Relaxed structures from a DFT study of the etch step (*O)SiF3 + HF(g) → *OH + SiF4(g) (HF breaking the last Si-O back bond, with a neighbouring group of the surface as the proton's relay; once the site has reacted with 2 HF) on amorphous SiO2 with 1.4 free OH per nm²

They can include metastable forms, forms that only their symmetry keeps from distorting, and reference structures, such as a clean host or a free molecule. Many lattices were held, and may come from another functional. Learned potentials proposed many of the starting structures, and made any amorphous part.

A slab (10 H, 57 O and 28 Si atoms), relaxed in r2SCAN+rVV10 with the first 34 atoms held:
95
Lattice="12.0481 0 0 -0.1842 12.0409 0 0 0 25" pbc="T T F"
H 6.495 8.504 6
H 1.397 2.37 6.221
H 5.891 4.253 6.189
H 11.44 11.547 6.235
O 0.269 11.591 6.618
O 0.771 2.226 6.933
O 8.161 3.645 7.092
H 10.633 4.226 7.212
Si 6.606 3.958 7.436
Si 6.571 8.685 7.449
Si 0.771 0.764 7.654
O 7.192 10.182 7.744
H 2.94 4.14 7.884
Si 9.444 3.98 8.027
O 5.941 2.668 8.148
O 7.549 7.546 8.092
O 5.076 8.57 8.086
O 2.237 0.405 8.21
O 6.488 5.182 8.481
O 9.145 0.083 8.704
O 11.695 0.874 8.784
O 9.067 5.368 8.81
O 3.884 10.753 8.875
O 9.703 2.679 8.951
Si 7.654 6.183 8.968
Si 7.948 10.878 9.001
Si 3.326 0.06 9.347
Si 10.2 1.178 9.301
Si 4.285 9.267 9.312
O 8.806 9.659 9.647
O 2.968 8.441 9.835
O 6.863 11.426 10.101
O 5.329 9.28 10.562
O 2.308 11.819 10.685
Si 2.927 4.274 9.358
O 2.957 5.872 9.49
O 4.486 1.15 9.654
Si 5.336 2.525 9.658
O 4.309 3.714 9.994
O 1.711 3.597 10.229
O 7.345 6.44 10.522
Si 2.853 7.025 10.59
O 6.515 2.68 10.786
O 10.335 1.052 10.884
Si 9.211 9.526 11.238
O 1.425 6.811 11.33
O 4.164 7.028 11.565
O 9.072 3.212 11.72
O 9.051 7.995 11.708
O 10.654 10.096 11.672
Si 7.079 11.544 11.679
Si 1.312 3.275 11.79
O 11.747 3.065 11.909
Si 7.74 7.074 11.949
Si 5.037 8.368 11.913
O 7.934 0.932 12.041
Si 10.376 2.22 12.001
Si 7.605 2.519 11.971
O 8.116 10.383 12.051
Si 2.059 0.258 12.189
O 2.075 1.904 12.26
O 6.47 7.917 12.514
O 0.355 11.851 12.542
O 5.779 11.54 12.633
O 1.697 4.595 12.694
H 8.613 5.179 12.766
Si 1.215 6.165 12.813
O 4.142 9.241 12.916
Si 11.404 10.655 13.013
O 8.098 5.944 13.06
O 2.886 11.597 13.265
O 10.158 1.438 13.376
O 11.765 6.217 13.434
O 7.189 2.985 13.464
O 0.304 9.444 13.527
O 2.036 7.246 13.733
Si 3.602 10.316 13.992
O 10.289 11.174 14.132
Si 9.302 0.312 14.244
O 7.721 11.402 14.345
Si 6.099 11.705 14.252
H 9.158 6.828 14.44
Si 1.304 8.539 14.448
O 6.098 1.145 14.874
Si 7.293 2.262 14.948
O 9.833 7.321 14.935
O 2.505 9.535 14.924
O 4.903 10.79 14.875
Si 11.31 6.676 14.958
O 8.695 1.478 15.275
O 0.303 7.829 15.516
O 11.429 5.319 15.837
H 6.46 4.07 15.943
O 7.086 3.361 16.101
H 10.998 5.285 16.693

A slab (10 H, 57 O and 28 Si atoms), relaxed in r2SCAN+rVV10 with the first 34 atoms held:
95
Lattice="12.0481 0 0 -0.1842 12.0409 0 0 0 25" pbc="T T F"
H 6.495 8.504 6
H 1.397 2.37 6.221
H 5.891 4.253 6.189
H 11.44 11.547 6.235
O 0.269 11.591 6.618
O 0.771 2.226 6.933
O 8.161 3.645 7.092
H 10.633 4.226 7.212
Si 6.606 3.958 7.436
Si 6.571 8.685 7.449
Si 0.771 0.764 7.654
O 7.192 10.182 7.744
H 2.94 4.14 7.884
Si 9.444 3.98 8.027
O 5.941 2.668 8.148
O 7.549 7.546 8.092
O 5.076 8.57 8.086
O 2.237 0.405 8.21
O 6.488 5.182 8.481
O 9.145 0.083 8.704
O 11.695 0.874 8.784
O 9.067 5.368 8.81
O 3.884 10.753 8.875
O 9.703 2.679 8.951
Si 7.654 6.183 8.968
Si 7.948 10.878 9.001
Si 3.326 0.06 9.347
Si 10.2 1.178 9.301
Si 4.285 9.267 9.312
O 8.806 9.659 9.647
O 2.968 8.441 9.835
O 6.863 11.426 10.101
O 5.329 9.28 10.562
O 2.308 11.819 10.685
Si 2.931 4.278 9.357
O 2.963 5.876 9.491
O 4.484 1.151 9.654
Si 5.333 2.526 9.653
O 4.312 3.717 9.995
O 1.716 3.6 10.223
O 7.341 6.436 10.528
Si 2.847 7.027 10.592
O 6.518 2.677 10.772
O 10.338 1.031 10.883
Si 9.21 9.525 11.241
O 1.418 6.809 11.327
O 4.152 7.036 11.575
O 9.088 3.187 11.651
O 9.039 8 11.731
O 10.657 10.087 11.671
Si 7.076 11.547 11.678
Si 1.32 3.281 11.785
Si 7.626 2.537 11.937
O 11.758 3.062 11.891
Si 5.026 8.378 11.915
Si 10.386 2.222 11.98
Si 7.735 7.071 11.958
O 7.905 0.943 12.083
O 8.129 10.403 12.054
Si 2.054 0.264 12.186
O 2.082 1.909 12.257
O 6.457 7.919 12.507
O 0.348 11.859 12.536
O 5.769 11.518 12.617
O 1.71 4.599 12.69
Si 1.22 6.17 12.816
O 4.144 9.254 12.926
Si 11.395 10.665 13.012
O 8.177 5.988 13.078
H 7.727 5.144 13.218
O 2.877 11.606 13.264
O 10.162 1.46 13.366
O 7.219 3.093 13.418
O 11.785 6.206 13.46
O 0.295 9.463 13.546
O 2.041 7.266 13.722
Si 3.597 10.332 13.996
O 10.267 11.194 14.114
Si 9.284 0.339 14.218
Si 6.086 11.732 14.229
H 9.201 6.787 14.419
O 7.703 11.427 14.356
Si 1.303 8.55 14.451
O 6.079 1.209 14.766
Si 7.277 2.314 14.893
O 2.505 9.546 14.928
O 4.891 10.835 14.878
Si 11.333 6.659 14.985
O 9.842 7.268 14.971
O 8.668 1.527 15.229
O 0.318 7.83 15.524
O 11.492 5.322 15.891
H 6.271 3.956 16.032
O 7.052 3.399 16.058
H 10.959 5.25 16.685

A slab (10 H, 57 O and 28 Si atoms), relaxed in r2SCAN+rVV10 with the first 34 atoms held:
95
Lattice="12.0481 0 0 -0.1842 12.0409 0 0 0 25" pbc="T T F"
H 6.495 8.504 6
H 1.397 2.37 6.221
H 5.891 4.253 6.189
H 11.44 11.547 6.235
O 0.269 11.591 6.618
O 0.771 2.226 6.933
O 8.161 3.645 7.092
H 10.633 4.226 7.212
Si 6.606 3.958 7.436
Si 6.571 8.685 7.449
Si 0.771 0.764 7.654
O 7.192 10.182 7.744
H 2.94 4.14 7.884
Si 9.444 3.98 8.027
O 5.941 2.668 8.148
O 7.549 7.546 8.092
O 5.076 8.57 8.086
O 2.237 0.405 8.21
O 6.488 5.182 8.481
O 9.145 0.083 8.704
O 11.695 0.874 8.784
O 9.067 5.368 8.81
O 3.884 10.753 8.875
O 9.703 2.679 8.951
Si 7.654 6.183 8.968
Si 7.948 10.878 9.001
Si 3.326 0.06 9.347
Si 10.2 1.178 9.301
Si 4.285 9.267 9.312
O 8.806 9.659 9.647
O 2.968 8.441 9.835
O 6.863 11.426 10.101
O 5.329 9.28 10.562
O 2.308 11.819 10.685
Si 2.934 4.271 9.359
O 2.951 5.87 9.493
O 4.484 1.151 9.656
Si 5.342 2.524 9.66
O 4.315 3.715 9.996
O 1.719 3.589 10.23
O 7.343 6.465 10.519
Si 2.854 7.025 10.59
O 6.524 2.667 10.782
O 10.343 1.021 10.88
Si 9.219 9.527 11.232
O 1.427 6.812 11.338
O 4.164 7.026 11.564
O 9.09 3.169 11.699
O 9.052 8.013 11.747
O 10.675 10.082 11.654
Si 7.084 11.55 11.679
Si 1.316 3.264 11.787
O 11.757 3.039 11.907
Si 5.036 8.369 11.909
Si 10.382 2.197 11.993
Si 7.616 2.536 11.973
Si 7.742 7.066 11.961
O 7.923 0.933 12.081
O 8.151 10.414 12.051
Si 2.073 0.257 12.191
O 2.085 1.9 12.267
O 6.472 7.945 12.504
O 5.788 11.507 12.637
O 0.373 11.835 12.555
O 1.694 4.586 12.697
Si 1.223 6.157 12.816
O 4.125 9.234 12.91
O 8.089 5.899 13.006
Si 11.411 10.646 12.998
O 2.9 11.6 13.267
O 10.197 1.398 13.37
O 7.167 2.989 13.458
O 11.778 6.211 13.461
O 0.276 9.416 13.543
H 8.659 6.179 13.742
O 2.044 7.236 13.74
Si 3.607 10.312 13.988
O 10.273 11.13 14.117
Si 9.294 0.294 14.217
Si 6.104 11.684 14.255
Si 1.313 8.531 14.446
O 7.723 11.368 14.369
H 9.654 8.121 14.684
O 6.101 1.127 14.869
Si 7.284 2.257 14.925
O 9.793 7.194 14.909
O 2.498 9.54 14.919
O 4.906 10.77 14.879
Si 11.337 6.66 14.987
O 8.694 1.475 15.236
O 0.318 7.816 15.529
H 6.489 4.073 15.928
H 10.7 4.766 16.029
O 11.407 5.415 16.004
O 7.095 3.347 16.093

A slab (10 H, 57 O and 28 Si atoms), relaxed in r2SCAN+rVV10 with the first 34 atoms held:
95
Lattice="12.0481 0 0 -0.1842 12.0409 0 0 0 25" pbc="T T F"
H 6.495 8.504 6
H 1.397 2.37 6.221
H 5.891 4.253 6.189
H 11.44 11.547 6.236
O 0.269 11.59 6.618
O 0.771 2.226 6.933
O 8.161 3.645 7.092
H 10.634 4.226 7.212
Si 6.606 3.958 7.436
Si 6.571 8.685 7.449
Si 0.771 0.764 7.654
O 7.192 10.182 7.744
H 2.94 4.14 7.884
Si 9.444 3.98 8.027
O 5.941 2.668 8.148
O 7.549 7.546 8.092
O 5.076 8.57 8.086
O 2.237 0.405 8.21
O 6.488 5.182 8.481
O 9.145 0.083 8.704
O 11.695 0.874 8.784
O 9.067 5.368 8.81
O 3.884 10.753 8.875
O 9.703 2.679 8.951
Si 7.654 6.183 8.968
Si 7.948 10.878 9
Si 3.326 0.06 9.346
Si 10.2 1.178 9.301
Si 4.285 9.267 9.312
O 8.806 9.659 9.647
O 2.968 8.441 9.835
O 6.863 11.426 10.101
O 5.329 9.28 10.562
O 2.308 11.819 10.685
Si 2.929 4.276 9.363
O 2.949 5.873 9.498
O 4.484 1.151 9.656
Si 5.338 2.525 9.658
O 4.311 3.714 9.996
O 1.714 3.607 10.245
O 7.331 6.476 10.506
Si 2.848 7.029 10.597
O 6.52 2.666 10.785
O 10.333 1.03 10.881
Si 9.21 9.504 11.234
O 1.417 6.826 11.337
O 4.159 7.028 11.569
O 9.08 3.185 11.734
O 9.047 7.979 11.713
O 10.661 10.074 11.665
Si 7.085 11.536 11.679
Si 1.3 3.281 11.8
O 11.74 3.042 11.907
Si 5.043 8.362 11.912
Si 10.377 2.191 12.004
Si 7.605 2.512 11.976
Si 7.735 7.048 11.963
O 7.936 0.922 12.06
O 8.131 10.382 12.052
Si 2.069 0.267 12.189
O 2.076 1.913 12.271
O 6.469 7.91 12.522
O 0.362 11.85 12.538
O 5.793 11.523 12.644
O 1.625 4.612 12.716
H 8.701 5.215 12.791
Si 1.176 6.193 12.821
O 4.141 9.242 12.909
O 8.019 5.86 13.009
Si 11.419 10.647 12.99
O 2.895 11.604 13.265
O 10.19 1.381 13.37
O 11.718 6.318 13.428
O 7.177 2.969 13.465
O 0.318 9.44 13.523
O 2.036 7.241 13.744
Si 3.616 10.32 13.984
O 10.289 11.116 14.133
Si 9.306 0.282 14.237
Si 6.115 11.685 14.263
O 7.734 11.362 14.365
Si 1.33 8.546 14.452
O 9.818 7.764 14.742
H 9.873 8.724 14.765
O 6.12 1.121 14.894
Si 7.301 2.252 14.945
Si 11.18 6.898 14.882
O 2.52 9.545 14.925
O 4.913 10.777 14.88
O 8.706 1.459 15.256
O 0.317 7.859 15.526
H 6.698 4.196 15.808
O 10.9 5.575 15.763
O 7.088 3.363 16.085
H 10.294 5.639 16.504

A slab (10 H, 57 O and 28 Si atoms), relaxed in r2SCAN+rVV10 with the first 34 atoms held:
95
Lattice="12.0481 0 0 -0.1842 12.0409 0 0 0 25" pbc="T T F"
H 6.495 8.504 6
H 1.397 2.37 6.221
H 5.891 4.253 6.189
H 11.44 11.547 6.235
O 0.269 11.591 6.618
O 0.771 2.226 6.933
O 8.161 3.645 7.092
H 10.633 4.226 7.212
Si 6.606 3.958 7.436
Si 6.571 8.685 7.449
Si 0.771 0.764 7.654
O 7.192 10.182 7.744
H 2.94 4.14 7.884
Si 9.444 3.98 8.027
O 5.941 2.668 8.148
O 7.549 7.546 8.092
O 5.076 8.57 8.086
O 2.237 0.405 8.21
O 6.488 5.182 8.481
O 9.145 0.083 8.704
O 11.695 0.874 8.784
O 9.067 5.368 8.81
O 3.884 10.753 8.875
O 9.703 2.679 8.951
Si 7.654 6.183 8.968
Si 7.948 10.878 9.001
Si 3.326 0.06 9.347
Si 10.2 1.178 9.301
Si 4.285 9.267 9.312
O 8.806 9.659 9.647
O 2.968 8.441 9.835
O 6.863 11.426 10.101
O 5.329 9.28 10.562
O 2.308 11.819 10.685
Si 2.933 4.27 9.359
O 2.942 5.868 9.498
O 4.482 1.153 9.656
Si 5.342 2.524 9.659
O 4.315 3.716 9.995
O 1.719 3.587 10.232
O 7.33 6.459 10.518
Si 2.852 7.027 10.592
O 6.523 2.667 10.781
O 10.352 1.026 10.88
Si 9.217 9.52 11.235
O 1.424 6.814 11.347
O 4.161 7.027 11.567
O 9.09 3.172 11.687
O 9.056 7.997 11.716
O 10.668 10.081 11.669
Si 7.087 11.546 11.679
Si 1.317 3.261 11.787
O 11.758 3.048 11.911
Si 5.042 8.367 11.908
Si 10.381 2.203 11.992
Si 7.621 2.532 11.966
Si 7.747 7.062 11.955
O 7.929 0.931 12.07
O 8.141 10.4 12.051
Si 2.07 0.252 12.192
O 2.082 1.896 12.27
O 6.474 7.937 12.502
O 5.791 11.513 12.639
O 0.375 11.825 12.559
O 1.706 4.583 12.7
Si 1.233 6.152 12.821
O 4.133 9.232 12.912
O 8.093 5.895 13.002
Si 11.405 10.641 13.012
O 2.905 11.6 13.266
O 10.188 1.412 13.37
O 7.176 2.984 13.451
O 11.799 6.176 13.501
O 0.286 9.416 13.549
H 8.746 6.152 13.675
O 2.049 7.234 13.749
Si 3.619 10.316 13.985
O 10.288 11.151 14.134
Si 9.301 0.304 14.227
Si 6.113 11.689 14.255
Si 1.324 8.54 14.448
O 7.731 11.373 14.367
O 9.841 7.155 14.838
O 6.107 1.128 14.875
Si 7.288 2.263 14.925
O 2.513 9.542 14.922
O 4.917 10.771 14.88
Si 11.378 6.642 15.018
O 8.693 1.477 15.248
H 9.393 7.501 15.614
O 0.351 7.818 15.551
H 6.7 4.213 15.761
O 7.043 3.37 16.067
O 11.35 5.422 16.079
H 0.117 5.143 16.499
